Relaxed structures from a DFT study of Cl substituting for Al at the coincidence interface of Al3Sc(111) with Ru(0001)

They can include metastable forms and reference structures, such as a clean host or a free molecule. Learned potentials proposed many of the starting structures, and made any amorphous part.

A periodic cell (Al53ClRu52Sc18), relaxed in r2SCAN with the first 25 atoms held:
124
Lattice="8.6688 5.0049 0 -8.6688 5.0049 0 0 0 22.5399" pbc="T T T"
Ru -1.45 5.388 18.533
Ru 0.716 7.213 18.533
Ru -1.947 8.177 18.533
Ru -0.723 2.644 18.589
Ru -3.371 3.463 18.593
Ru 3.981 3.914 18.589
Ru -5.94 4.21 18.589
Ru 1.167 4.574 18.629
Ru 6.015 5.798 18.593
Ru -3.961 6.318 18.629
Ru 3.344 6.512 18.593
Ru 0.113 9.886 18.629
Ru 1.996 1.921 18.665
Al 3.461 2.65 20.705
Al -2.259 2.723 20.696
Al 0.632 2.825 20.705
Al 4.818 5.204 20.696
Al -6.774 5.293 20.705
Al 3.428 7.845 20.696
Al -0.73 5.262 20.84
Al -2.417 7.616 20.84
Al 0.465 7.9 20.84
Sc -3.724 5.145 20.895
Sc 7.648 5.263 20.895
Sc 2.064 5.365 20.895
Al 0.54 0.975 0.64
Al -3.793 3.45 0.642
Al 1.98 3.472 0.624
Al -5.254 5.973 0.639
Sc -0.901 3.451 0.656
Sc 4.843 3.465 0.654
Al -2.327 5.968 0.676
Al 0.532 5.999 0.683
Al 3.437 5.988 0.68
Al 6.284 5.976 0.668
Al -0.93 8.464 0.661
Sc 1.994 8.493 0.655
Al -0.922 1.734 3.017
Sc 1.97 1.731 2.994
Al -5.251 4.233 3.011
Al -2.357 4.23 3.028
Al 0.516 4.23 3.022
Al 3.4 4.229 3.012
Al 6.282 4.222 3.015
Al -3.815 6.734 3.028
Sc -0.924 6.736 3.027
Al 1.962 6.745 3.044
Sc 4.852 6.74 3.006
Al 0.527 9.235 3.004
Al 4.816 4.947 5.33
Al -6.695 4.958 5.344
Sc 7.739 4.972 5.348
Al -2.366 2.495 5.363
Al 0.496 2.495 5.364
Al 3.385 2.472 5.4
Sc -3.826 4.971 5.403
Al -0.944 4.969 5.392
Sc 1.939 4.98 5.406
Al -2.386 7.479 5.4
Al 0.509 7.478 5.395
Al 3.408 7.47 5.402
Al 6.189 5.728 7.5
Al 0.596 0.738 7.551
Al -3.856 3.211 7.808
Sc -0.976 3.227 7.837
Sc 4.84 3.239 7.782
Al 1.928 3.263 7.787
Al -5.276 5.735 7.784
Al -2.439 5.723 7.754
Al 0.499 5.73 7.758
Al 3.377 5.718 7.774
Sc 1.935 8.232 7.762
Al -0.94 8.281 7.786
Cl -0.989 1.378 9.852
Sc 5.08 6.274 10.049
Sc -0.976 6.411 10.042
Sc 1.766 1.585 10.09
Al -2.74 4.076 10.244
Al -5.395 3.883 10.254
Al 3.511 3.902 10.284
Al 0.425 4.135 10.333
Al 1.994 6.382 10.25
Al -3.957 6.451 10.264
Al -2.279 8.693 10.307
Al 0.669 8.874 10.28
Ru -4.366 4.746 12.323
Ru 2.891 5.128 12.345
Ru -7.115 5.357 12.344
Ru 0.3 5.837 12.342
Ru -2.452 6.689 12.323
Ru -1.087 1.232 12.386
Ru 3.535 2.377 12.357
Ru 0.919 3.081 12.445
Ru -1.646 3.938 12.395
Ru 5.473 4.376 12.406
Ru 4.888 7.117 12.375
Ru 2.234 7.771 12.371
Ru -0.513 8.518 12.361
Ru 0.019 0.037 14.426
Ru -1.333 5.466 14.426
Ru 6.002 5.848 14.443
Ru -3.997 6.241 14.446
Ru 0.674 7.357 14.435
Ru -2.029 8.157 14.441
Ru 2.023 1.925 14.472
Ru -0.654 2.705 14.455
Ru -3.3 3.548 14.45
Ru 3.963 3.897 14.46
Ru -5.96 4.289 14.453
Ru 1.337 4.645 14.457
Ru 3.348 6.592 14.457
Ru -1.08 1.141 16.523
Ru 3.544 2.35 16.534
Ru 0.883 3.075 16.525
Ru -1.778 3.872 16.513
Ru 5.541 4.289 16.515
Ru -4.428 4.696 16.522
Ru 2.848 5.019 16.52
Ru -7.092 5.401 16.526
Ru 0.199 5.781 16.481
Ru -2.454 6.61 16.49
Ru 4.894 6.968 16.505
Ru 2.241 7.721 16.51
Ru -0.417 8.488 16.482

A periodic cell (Al53ClRu52Sc18), relaxed in r2SCAN with the first 25 atoms held:
124
Lattice="8.6688 5.0049 0 -8.6688 5.0049 0 0 0 22.5399" pbc="T T T"
Ru -1.45 5.388 18.533
Ru 0.716 7.213 18.533
Ru -1.947 8.177 18.533
Ru -0.723 2.644 18.589
Ru -3.371 3.463 18.593
Ru 3.981 3.914 18.589
Ru -5.94 4.21 18.589
Ru 1.167 4.574 18.629
Ru 6.015 5.798 18.593
Ru -3.961 6.318 18.629
Ru 3.344 6.512 18.593
Ru 0.113 9.886 18.629
Ru 1.996 1.921 18.665
Al 3.461 2.65 20.705
Al -2.259 2.723 20.696
Al 0.632 2.825 20.705
Al 4.818 5.204 20.696
Al -6.774 5.293 20.705
Al 3.428 7.845 20.696
Al -0.73 5.262 20.84
Al -2.417 7.616 20.84
Al 0.465 7.9 20.84
Sc -3.724 5.145 20.895
Sc 7.648 5.263 20.895
Sc 2.064 5.365 20.895
Al 0.447 1.069 0.64
Al 1.882 3.555 0.634
Sc 4.745 3.552 0.647
Al -5.348 6.056 0.626
Al 6.188 6.065 0.642
Al -3.897 3.539 0.66
Sc -1.004 3.538 0.654
Al -2.429 6.053 0.68
Al 0.44 6.08 0.669
Al 3.341 6.079 0.684
Al -1.028 8.547 0.663
Sc 1.888 8.583 0.661
Al -1.086 1.875 3.009
Sc 1.807 1.868 3.002
Al -5.426 4.372 3.028
Al -2.528 4.373 3.03
Al 0.358 4.365 3.018
Al 3.248 4.366 3.015
Al 6.119 4.358 3.011
Al -3.978 6.869 3.012
Sc -1.082 6.869 3.012
Al 1.809 6.878 3.03
Sc 4.694 6.879 3.003
Al 0.362 9.376 3.015
Al 4.599 5.165 5.345
Sc 7.499 5.193 5.348
Al -2.636 7.689 5.341
Al -2.608 2.708 5.359
Al 0.274 2.678 5.373
Al 3.17 2.678 5.388
Al -6.951 5.182 5.391
Sc -4.063 5.187 5.412
Al -1.172 5.194 5.398
Sc 1.712 5.165 5.388
Al 0.306 7.684 5.362
Al 3.167 7.678 5.398
Al -1.19 8.447 7.542
Al 5.948 6.087 7.576
Al 0.147 0.982 7.742
Al 3.066 5.968 7.709
Al -4.168 3.498 7.806
Sc -1.258 3.506 7.756
Al 1.649 3.488 7.754
Sc 4.557 3.487 7.785
Al -5.571 5.972 7.769
Al -2.705 5.994 7.799
Al 0.214 5.981 7.789
Sc 1.62 8.492 7.795
Cl 5.768 4.325 9.915
Sc 1.539 1.782 10.037
Sc 4.349 6.568 10.072
Sc -1.359 7.082 10.063
Al -2.861 4.292 10.242
Al -1.393 2.082 10.251
Al 2.828 4.072 10.281
Al -5.765 4.201 10.291
Al 0.006 4.369 10.267
Al -4.215 6.529 10.286
Al 1.489 6.747 10.275
Al 0.163 9.509 10.301
Ru 0.963 3.143 12.323
Ru -4.347 4.664 12.317
Ru 0.278 5.822 12.338
Ru -2.432 6.538 12.337
Ru -0.967 1.081 12.393
Ru 3.548 2.422 12.354
Ru -1.641 3.877 12.384
Ru 5.631 4.257 12.399
Ru 2.975 5.127 12.413
Ru -7.034 5.358 12.353
Ru 5.114 6.998 12.385
Ru 2.376 7.731 12.386
Ru -0.355 8.419 12.415
Ru 2.035 1.936 14.444
Ru -0.595 2.673 14.442
Ru 4.043 3.893 14.431
Ru 1.368 4.619 14.444
Ru -1.297 5.416 14.438
Ru -3.986 6.213 14.434
Ru -1.957 8.088 14.427
Ru -3.279 3.507 14.463
Ru -5.921 4.261 14.456
Ru -8.57 4.985 14.468
Ru 6.076 5.779 14.451
Ru 3.423 6.59 14.477
Ru 0.764 7.305 14.454
Ru -1.045 1.126 16.523
Ru 3.56 2.347 16.519
Ru 0.907 3.063 16.52
Ru -1.752 3.845 16.511
Ru 5.578 4.257 16.516
Ru -4.406 4.682 16.524
Ru 2.876 5.006 16.513
Ru -7.051 5.401 16.532
Ru 0.228 5.755 16.483
Ru -2.437 6.586 16.484
Ru 4.939 6.944 16.512
Ru 2.279 7.711 16.524
Ru -0.385 8.453 16.488

A periodic cell (Al54Ru52Sc18), relaxed in r2SCAN with the first 25 atoms held:
124
Lattice="8.6688 5.0049 0 -8.6688 5.0049 0 0 0 22.5399" pbc="T T T"
Ru -1.45 5.388 18.533
Ru 0.716 7.213 18.533
Ru -1.947 8.177 18.533
Ru -0.723 2.644 18.589
Ru -3.371 3.463 18.593
Ru 3.981 3.914 18.589
Ru -5.94 4.21 18.589
Ru 1.167 4.574 18.629
Ru 6.015 5.798 18.593
Ru -3.961 6.318 18.629
Ru 3.344 6.512 18.593
Ru 0.113 9.886 18.629
Ru 1.996 1.921 18.665
Al 3.461 2.65 20.705
Al -2.259 2.723 20.696
Al 0.632 2.825 20.705
Al 4.818 5.204 20.696
Al -6.774 5.293 20.705
Al 3.428 7.845 20.696
Al -0.73 5.262 20.84
Al -2.417 7.616 20.84
Al 0.465 7.9 20.84
Sc -3.724 5.145 20.895
Sc 7.648 5.263 20.895
Sc 2.064 5.365 20.895
Al 0.552 1.098 0.639
Al 2 3.587 0.64
Al -5.235 6.094 0.641
Al -3.778 3.571 0.67
Sc -0.882 3.575 0.657
Sc 4.862 3.591 0.657
Al -2.318 6.085 0.676
Al 0.548 6.12 0.675
Al 3.455 6.114 0.668
Al 6.307 6.101 0.67
Al -0.915 8.584 0.677
Sc 2.005 8.619 0.657
Al -0.895 1.932 3.028
Sc 1.993 1.927 3.009
Al -5.237 4.43 3.028
Al -2.333 4.425 3.037
Al 0.55 4.427 3.025
Al 3.442 4.427 3.028
Al 6.317 4.425 3.037
Al -3.788 6.934 3.025
Sc -0.896 6.933 3.027
Al 1.994 6.944 3.037
Sc 4.883 6.933 3.024
Al 0.549 9.437 3.024
Al -2.345 2.77 5.396
Al 0.545 2.77 5.389
Al 3.441 2.765 5.389
Al -6.681 5.262 5.389
Sc -3.793 5.266 5.4
Al -0.901 5.257 5.383
Sc 1.995 5.263 5.401
Al 4.886 5.268 5.395
Sc 7.771 5.274 5.401
Al -2.348 7.778 5.384
Al 0.557 7.772 5.383
Al 3.434 7.765 5.395
Al -2.373 6.1 7.747
Al 0.561 6.08 7.745
Al -0.888 8.634 7.747
Al 0.524 1.115 7.765
Al -3.825 3.6 7.764
Sc -0.921 3.638 7.759
Al 2.017 3.612 7.764
Sc 4.924 3.602 7.758
Al -5.238 6.076 7.762
Al 3.455 6.073 7.765
Al 6.339 6.138 7.765
Sc 1.968 8.569 7.761
Sc -0.9 6.939 10.037
Sc 1.992 1.934 10.071
Sc 4.875 6.947 10.107
Al -0.879 2.213 10.233
Al -5.494 4.314 10.236
Al 3.668 4.278 10.227
Al 0.564 4.426 10.239
Al -2.559 4.58 10.198
Al 6.554 4.558 10.187
Al 1.97 6.68 10.194
Al -3.795 6.934 10.243
Al 0.537 9.46 10.244
Ru -1.162 1.04 12.334
Ru 3.534 2.361 12.336
Ru 0.841 3.032 12.332
Ru -4.335 4.616 12.34
Ru 2.818 5.093 12.341
Ru -7.053 5.372 12.335
Ru 0.238 5.817 12.315
Ru -2.421 6.495 12.318
Ru -0.496 8.454 12.319
Ru -1.77 3.763 12.375
Ru 5.479 4.247 12.37
Ru 2.287 7.745 12.379
Ru 4.887 6.92 12.556
Ru 1.996 1.92 14.45
Ru -0.661 2.636 14.444
Ru 3.949 3.86 14.444
Ru -5.966 4.264 14.446
Ru 1.299 4.585 14.431
Ru -8.632 4.985 14.431
Ru -1.327 5.368 14.414
Ru -4.016 6.192 14.432
Ru 0.672 7.321 14.415
Ru -2.02 8.078 14.414
Ru -3.318 3.484 14.489
Ru 6.012 5.734 14.486
Ru 3.298 6.541 14.491
Ru -1.07 1.109 16.521
Ru 3.534 2.329 16.524
Ru 0.872 3.048 16.524
Ru -1.772 3.832 16.517
Ru 5.535 4.229 16.518
Ru -4.437 4.676 16.524
Ru 2.824 4.98 16.523
Ru -7.088 5.39 16.524
Ru 0.196 5.753 16.472
Ru -2.453 6.569 16.471
Ru 4.887 6.924 16.517
Ru 2.225 7.713 16.518
Ru -0.422 8.454 16.471

A periodic cell (Al53ClRu52Sc18), relaxed in r2SCAN with the first 25 atoms held:
124
Lattice="8.6688 5.0049 0 -8.6688 5.0049 0 0 0 22.5399" pbc="T T T"
Ru -1.45 5.388 18.533
Ru 0.716 7.213 18.533
Ru -1.947 8.177 18.533
Ru -0.723 2.644 18.589
Ru -3.371 3.463 18.593
Ru 3.981 3.914 18.589
Ru -5.94 4.21 18.589
Ru 1.167 4.574 18.629
Ru 6.015 5.798 18.593
Ru -3.961 6.318 18.629
Ru 3.344 6.512 18.593
Ru 0.113 9.886 18.629
Ru 1.996 1.921 18.665
Al 3.461 2.65 20.705
Al -2.259 2.723 20.696
Al 0.632 2.825 20.705
Al 4.818 5.204 20.696
Al -6.774 5.293 20.705
Al 3.428 7.845 20.696
Al -0.73 5.262 20.84
Al -2.417 7.616 20.84
Al 0.465 7.9 20.84
Sc -3.724 5.145 20.895
Sc 7.648 5.263 20.895
Sc 2.064 5.365 20.895
Al 0.624 1.133 0.626
Al 2.071 3.618 0.641
Al -5.16 6.129 0.65
Al 3.525 6.15 0.646
Al -3.704 3.61 0.676
Sc -0.808 3.613 0.656
Sc 4.934 3.627 0.652
Al -2.253 6.118 0.673
Al 6.381 6.139 0.672
Al 0.611 6.159 0.671
Al -0.843 8.62 0.684
Sc 2.077 8.656 0.657
Al -0.778 1.996 3.025
Sc 2.108 1.983 3.011
Al -5.103 4.495 3.035
Al -2.232 4.491 3.039
Al 0.657 4.485 3.024
Al 3.558 4.478 3.014
Al 6.433 4.476 3.028
Al -3.671 6.983 3.034
Sc -0.779 6.993 3.029
Al 2.109 7.015 3.037
Sc 4.997 6.978 2.999
Al 0.672 9.495 3.024
Al -2.159 2.825 5.326
Al 3.585 7.832 5.346
Al 0.713 2.867 5.404
Al 3.611 2.865 5.365
Al -6.493 5.348 5.407
Al 5.052 5.341 5.367
Al -0.745 5.357 5.391
Sc 2.15 5.357 5.378
Sc 7.949 5.363 5.387
Al -2.193 7.875 5.365
Al 0.72 7.866 5.406
Sc -3.613 5.334 5.496
Al -2.113 1.222 7.741
Sc 5.107 3.726 7.738
Al 3.695 6.191 7.723
Al 0.706 1.296 7.777
Sc -6.389 3.737 7.79
Sc -0.791 3.816 7.762
Al 2.18 3.809 7.77
Al 0.842 6.242 7.763
Al -5.153 6.414 7.754
Al -1.979 6.455 7.804
Al -0.65 8.864 7.793
Cl -3.528 4.26 7.993
Sc -3.47 2.586 9.922
Sc 2.199 2.122 10.094
Al 2.454 6.82 10.125
Sc -0.455 7.236 10.065
Al 0.948 4.636 10.246
Al 3.928 4.592 10.232
Al 6.556 4.794 10.226
Al -0.677 2.41 10.255
Al -8.225 4.865 10.252
Al -3.548 7.185 10.258
Al -1.815 4.982 10.431
Al -5.702 4.4 10.469
Ru -1.17 1.082 12.303
Ru 0.816 3.044 12.34
Ru 2.723 5.016 12.307
Ru 0.104 5.732 12.348
Ru 4.774 6.808 12.335
Ru -0.521 8.506 12.347
Ru 3.568 2.301 12.352
Ru -1.857 3.675 12.423
Ru 5.479 4.159 12.377
Ru -4.36 4.594 12.405
Ru -7.1 5.396 12.392
Ru -2.46 6.518 12.383
Ru 2.119 7.706 12.39
Ru 3.923 3.847 14.443
Ru -5.995 4.229 14.445
Ru 1.262 4.576 14.441
Ru 5.967 5.746 14.437
Ru 3.27 6.525 14.433
Ru 0.609 7.288 14.431
Ru -2.022 8.078 14.447
Ru -0.002 9.988 14.448
Ru 1.981 1.926 14.457
Ru -0.684 2.628 14.456
Ru -3.383 3.4 14.471
Ru -1.385 5.328 14.451
Ru -4.044 6.173 14.46
Ru -1.102 1.106 16.515
Ru 3.519 2.326 16.53
Ru 0.858 3.044 16.531
Ru -1.814 3.804 16.517
Ru 5.523 4.241 16.509
Ru -4.45 4.648 16.526
Ru 2.812 4.983 16.512
Ru -7.104 5.385 16.522
Ru 0.174 5.734 16.488
Ru -2.472 6.564 16.487
Ru 4.857 6.896 16.507
Ru 2.213 7.685 16.51
Ru -0.429 8.451 16.488

A periodic cell (Al53ClRu52Sc18), relaxed in r2SCAN with the first 25 atoms held:
124
Lattice="8.6688 5.0049 0 -8.6688 5.0049 0 0 0 22.5399" pbc="T T T"
Ru -1.45 5.388 18.533
Ru 0.716 7.213 18.533
Ru -1.947 8.177 18.533
Ru -0.723 2.644 18.589
Ru -3.371 3.463 18.593
Ru 3.981 3.914 18.589
Ru -5.94 4.21 18.589
Ru 1.167 4.574 18.629
Ru 6.015 5.798 18.593
Ru -3.961 6.318 18.629
Ru 3.344 6.512 18.593
Ru 0.113 9.886 18.629
Ru 1.996 1.921 18.665
Al 3.461 2.65 20.705
Al -2.259 2.723 20.696
Al 0.632 2.825 20.705
Al 4.818 5.204 20.696
Al -6.774 5.293 20.705
Al 3.428 7.845 20.696
Al -0.73 5.262 20.84
Al -2.417 7.616 20.84
Al 0.465 7.9 20.84
Sc -3.724 5.145 20.895
Sc 7.648 5.263 20.895
Sc 2.064 5.365 20.895
Al 0.536 1.128 0.631
Sc -0.899 3.605 0.649
Al 1.985 3.617 0.636
Al -5.247 6.122 0.636
Al -3.794 3.604 0.677
Sc 4.847 3.622 0.653
Al -2.338 6.113 0.678
Al 0.534 6.149 0.671
Al 3.443 6.149 0.66
Al 6.292 6.131 0.663
Al -0.933 8.607 0.672
Sc 1.987 8.649 0.653
Al -0.925 1.987 3.014
Sc 1.958 1.983 2.985
Al -5.249 4.487 3.027
Al -2.363 4.478 3.041
Al 0.518 4.48 3.012
Al 3.422 4.476 3.021
Al 6.29 4.468 3.029
Al -3.814 6.967 3.022
Sc -0.922 6.98 3.022
Al 1.973 7.003 3.033
Sc 4.86 6.983 3.024
Al 0.528 9.48 3.018
Al 3.391 2.863 5.322
Al -6.748 5.329 5.32
Al -2.357 2.835 5.374
Al 0.508 2.841 5.369
Al -0.92 5.311 5.36
Sc 1.981 5.345 5.38
Al 4.866 5.338 5.402
Sc 7.739 5.322 5.379
Al -2.388 7.824 5.383
Al 0.534 7.832 5.391
Al 3.413 7.859 5.405
Sc -3.847 5.353 5.475
Al 0.425 1.201 7.744
Sc 4.877 3.584 7.741
Al 1.944 3.729 7.732
Al -2.168 6.191 7.742
Al -0.877 8.701 7.744
Al -3.738 3.498 7.754
Sc -0.948 3.703 7.75
Al 3.447 6.125 7.763
Al 6.342 6.149 7.762
Al 0.611 6.155 7.752
Sc 2.014 8.725 7.772
Cl -4.974 5.944 8.055
Sc 2.14 1.878 9.958
Sc -0.825 6.998 10.037
Sc 4.898 6.993 10.101
Al -0.826 2.229 10.236
Al 3.602 4.341 10.157
Al 0.597 4.416 10.242
Al 6.549 4.634 10.165
Al -2.603 4.681 10.21
Al 1.994 6.635 10.207
Al 0.483 9.588 10.208
Al -5.648 4.098 10.439
Al -3.579 7.267 10.387
Ru -1.156 1.02 12.324
Ru 3.531 2.329 12.33
Ru 0.871 3.003 12.311
Ru 2.832 5.062 12.345
Ru -7.056 5.366 12.331
Ru 0.243 5.793 12.33
Ru -0.463 8.446 12.318
Ru -1.771 3.742 12.352
Ru 5.489 4.209 12.351
Ru -4.321 4.61 12.357
Ru -2.387 6.457 12.361
Ru 2.264 7.682 12.431
Ru 4.9 6.891 12.554
Ru -0.653 2.628 14.431
Ru 3.954 3.842 14.44
Ru 1.307 4.566 14.427
Ru -1.318 5.336 14.428
Ru -4.017 6.181 14.439
Ru 0.658 7.304 14.434
Ru -2.002 8.071 14.416
Ru 0.044 9.978 14.435
Ru 2.005 1.905 14.453
Ru -3.312 3.465 14.484
Ru -5.964 4.25 14.45
Ru 6.023 5.727 14.491
Ru 3.321 6.513 14.502
Ru -1.064 1.103 16.519
Ru 3.537 2.323 16.527
Ru 0.875 3.04 16.523
Ru -1.771 3.818 16.517
Ru 5.539 4.223 16.516
Ru -4.432 4.666 16.526
Ru 2.828 4.967 16.524
Ru -7.085 5.384 16.525
Ru 0.201 5.738 16.477
Ru -2.449 6.563 16.473
Ru 4.894 6.917 16.522
Ru 2.229 7.7 16.519
Ru -0.419 8.451 16.48

A periodic cell (Al53ClRu52Sc18), relaxed in r2SCAN with the first 25 atoms held:
124
Lattice="8.6688 5.0049 0 -8.6688 5.0049 0 0 0 22.5399" pbc="T T T"
Ru -1.45 5.388 18.533
Ru 0.716 7.213 18.533
Ru -1.947 8.177 18.533
Ru -0.723 2.644 18.589
Ru -3.371 3.463 18.593
Ru 3.981 3.914 18.589
Ru -5.94 4.21 18.589
Ru 1.167 4.574 18.629
Ru 6.015 5.798 18.593
Ru -3.961 6.318 18.629
Ru 3.344 6.512 18.593
Ru 0.113 9.886 18.629
Ru 1.996 1.921 18.665
Al 3.461 2.65 20.705
Al -2.259 2.723 20.696
Al 0.632 2.825 20.705
Al 4.818 5.204 20.696
Al -6.774 5.293 20.705
Al 3.428 7.845 20.696
Al -0.73 5.262 20.84
Al -2.417 7.616 20.84
Al 0.465 7.9 20.84
Sc -3.724 5.145 20.895
Sc 7.648 5.263 20.895
Sc 2.064 5.365 20.895
Al 0.549 1.117 0.629
Al 1.992 3.6 0.64
Al -5.241 6.105 0.642
Sc 1.999 8.633 0.647
Al -3.791 3.572 0.663
Sc -0.894 3.58 0.65
Sc 4.853 3.601 0.654
Al -2.328 6.093 0.671
Al 0.544 6.128 0.672
Al 3.445 6.12 0.667
Al 6.299 6.106 0.669
Al -0.924 8.595 0.672
Al -0.908 1.965 3.032
Sc 1.983 1.956 3.012
Al -5.268 4.435 3.032
Al -2.376 4.429 3.001
Al 0.551 4.449 3.013
Al 3.422 4.445 3.036
Al 6.293 4.435 3.041
Sc -0.913 6.949 3.017
Al 1.984 6.94 3.021
Sc 4.86 6.937 3.026
Al -3.805 6.96 3.029
Al 0.529 9.482 2.986
Al -1.004 5.213 5.239
Al 0.556 7.903 5.229
Al -2.373 2.777 5.414
Al 0.549 2.811 5.42
Al 3.445 2.791 5.386
Al -6.69 5.301 5.401
Sc -3.822 5.266 5.392
Al 4.877 5.267 5.394
Sc 7.77 5.312 5.396
Al -2.334 7.778 5.405
Al 3.412 7.757 5.416
Sc 1.951 5.301 5.479
Cl 0.318 6.208 7.51
Al -5.303 6.059 7.75
Al 0.536 1.164 7.782
Al -3.846 3.595 7.787
Al 2.096 3.559 7.81
Sc 4.951 3.603 7.764
Sc -0.867 3.771 7.768
Al -2.598 6.078 7.776
Al 3.559 6.052 7.821
Al 6.351 6.208 7.775
Sc 1.9 8.454 7.76
Al -0.948 8.856 7.773
Sc -0.79 6.901 9.866
Sc 2.031 1.906 10.102
Sc 4.96 6.97 10.141
Al -0.828 2.197 10.216
Al -5.44 4.299 10.194
Al 6.598 4.517 10.231
Al -2.462 4.61 10.197
Al 0.585 9.391 10.226
Al 3.733 4.271 10.258
Al 0.677 4.389 10.303
Al 2.079 6.64 10.255
Al -3.746 6.934 10.257
Ru -1.167 1.047 12.342
Ru 3.549 2.348 12.34
Ru -4.332 4.616 12.334
Ru -7.043 5.355 12.33
Ru 0.238 5.833 12.301
Ru -2.383 6.493 12.301
Ru -0.509 8.441 12.292
Ru 0.842 2.997 12.352
Ru -1.776 3.733 12.379
Ru 5.481 4.251 12.389
Ru 2.824 5.069 12.357
Ru 2.296 7.745 12.403
Ru 4.886 6.915 12.574
Ru 1.295 4.581 14.428
Ru -1.32 5.362 14.407
Ru -4.002 6.185 14.427
Ru 0.668 7.317 14.411
Ru -2.014 8.071 14.413
Ru 0.041 9.98 14.422
Ru 2.004 1.906 14.454
Ru -0.662 2.629 14.451
Ru -3.319 3.486 14.495
Ru 3.95 3.848 14.456
Ru -5.956 4.267 14.453
Ru 6.016 5.731 14.496
Ru 3.296 6.53 14.501
Ru -1.065 1.103 16.523
Ru 3.538 2.322 16.527
Ru 0.873 3.044 16.525
Ru -1.771 3.832 16.518
Ru 5.538 4.224 16.52
Ru -4.434 4.677 16.528
Ru 2.822 4.973 16.527
Ru -7.09 5.386 16.526
Ru 0.197 5.751 16.471
Ru -2.449 6.565 16.47
Ru 4.887 6.923 16.519
Ru 2.224 7.711 16.519
Ru -0.42 8.452 16.469

A slab (Al53ClRu52Sc18), relaxed in r2SCAN with the first 25 atoms held:
124
Lattice="8.6688 5.0049 0 -8.6688 5.0049 0 0 0 33.41" pbc="T T F"
Ru -1.451 5.388 12.631
Ru 0.715 7.212 12.631
Ru -1.948 8.176 12.631
Ru -0.724 2.643 12.686
Ru -3.372 3.462 12.69
Ru 3.98 3.913 12.686
Ru -5.941 4.21 12.686
Ru 1.166 4.573 12.726
Ru 6.014 5.797 12.69
Ru -3.962 6.317 12.726
Ru 3.343 6.512 12.69
Ru 0.112 9.886 12.726
Ru 1.995 1.92 12.762
Al 3.46 2.649 14.802
Al -2.259 2.723 14.794
Al 0.631 2.825 14.802
Al 4.817 5.203 14.794
Al -6.775 5.292 14.802
Al 3.427 7.845 14.794
Al -0.731 5.261 14.937
Al -2.418 7.616 14.937
Al 0.465 7.899 14.937
Sc -3.725 5.145 14.993
Sc 7.647 5.262 14.993
Sc 2.063 5.365 14.993
Ru -1.111 1.146 6.503
Ru 3.547 2.308 6.501
Ru 0.882 3.063 6.5
Ru -1.789 3.835 6.504
Ru 5.547 4.231 6.504
Ru -4.45 4.615 6.504
Ru 2.883 4.991 6.503
Ru -7.11 5.382 6.5
Ru 0.207 5.763 6.499
Ru -2.447 6.548 6.5
Ru 4.885 6.921 6.504
Ru 2.226 7.692 6.505
Ru -0.44 8.453 6.5
Ru 1.996 1.917 8.514
Ru -0.673 2.674 8.517
Ru -3.346 3.463 8.523
Ru 3.986 3.85 8.519
Ru -5.994 4.233 8.517
Ru 1.317 4.597 8.515
Ru -1.354 5.377 8.507
Ru 6.005 5.769 8.523
Ru -4.012 6.169 8.516
Ru 3.328 6.527 8.523
Ru 0.674 7.295 8.507
Ru -2.001 8.094 8.507
Ru 0.013 9.999 8.514
Ru -1.085 1.122 10.612
Ru 3.532 2.323 10.616
Ru 0.874 3.05 10.616
Ru -1.798 3.832 10.608
Ru 5.547 4.247 10.609
Ru -4.445 4.656 10.614
Ru 2.841 4.984 10.613
Ru -7.094 5.39 10.617
Ru 0.193 5.745 10.581
Ru -2.46 6.573 10.581
Ru 4.883 6.925 10.595
Ru 2.233 7.689 10.608
Ru -0.418 8.456 10.58
Al 0.551 1.098 17.281
Al -3.779 3.569 17.306
Sc -0.881 3.574 17.299
Al 1.998 3.587 17.284
Sc 4.859 3.592 17.294
Al -5.237 6.095 17.281
Al -2.318 6.085 17.313
Al 0.55 6.119 17.317
Al 3.455 6.115 17.306
Al 6.307 6.101 17.309
Al -0.917 8.584 17.319
Sc 2.002 8.62 17.297
Al -0.897 1.928 19.674
Sc 1.992 1.926 19.654
Al -5.24 4.426 19.667
Al -2.33 4.421 19.678
Al 0.548 4.426 19.67
Al 3.437 4.431 19.665
Al 6.313 4.424 19.682
Al -3.789 6.928 19.655
Sc -0.895 6.927 19.665
Al 1.992 6.945 19.678
Sc 4.88 6.934 19.661
Al 0.546 9.437 19.669
Al -2.333 2.765 22.037
Al 0.543 2.767 22.039
Al 3.438 2.763 22.023
Sc -3.791 5.264 22.018
Al -0.899 5.265 22.043
Sc 1.994 5.268 22.039
Al 4.878 5.28 22.044
Sc 7.771 5.267 22.048
Al -2.348 7.764 22.017
Al 0.557 7.775 22.027
Al 3.438 7.775 22.047
Al -6.679 5.278 22.051
Sc 4.857 3.592 24.344
Al -3.767 3.602 24.414
Sc -0.888 3.594 24.427
Al 1.979 3.609 24.433
Al -5.2 6.102 24.422
Al -2.385 6.083 24.408
Al 0.582 6.12 24.411
Al 6.35 6.069 24.446
Al -0.931 8.589 24.366
Sc 1.984 8.646 24.418
Al 0.511 1.085 24.461
Al 3.403 6.095 24.469
Sc 4.962 6.94 26.747
Sc -0.897 6.952 26.684
Sc 1.977 1.942 26.787
Al 6.273 4.337 26.822
Al -5.094 4.436 26.773
Al -2.397 4.557 26.783
Al 0.689 4.589 26.764
Al 0.43 9.377 26.834
Al 3.456 4.484 26.9
Al -3.782 6.929 26.872
Al 2.023 6.99 26.932
Cl 0.771 0.824 28.634
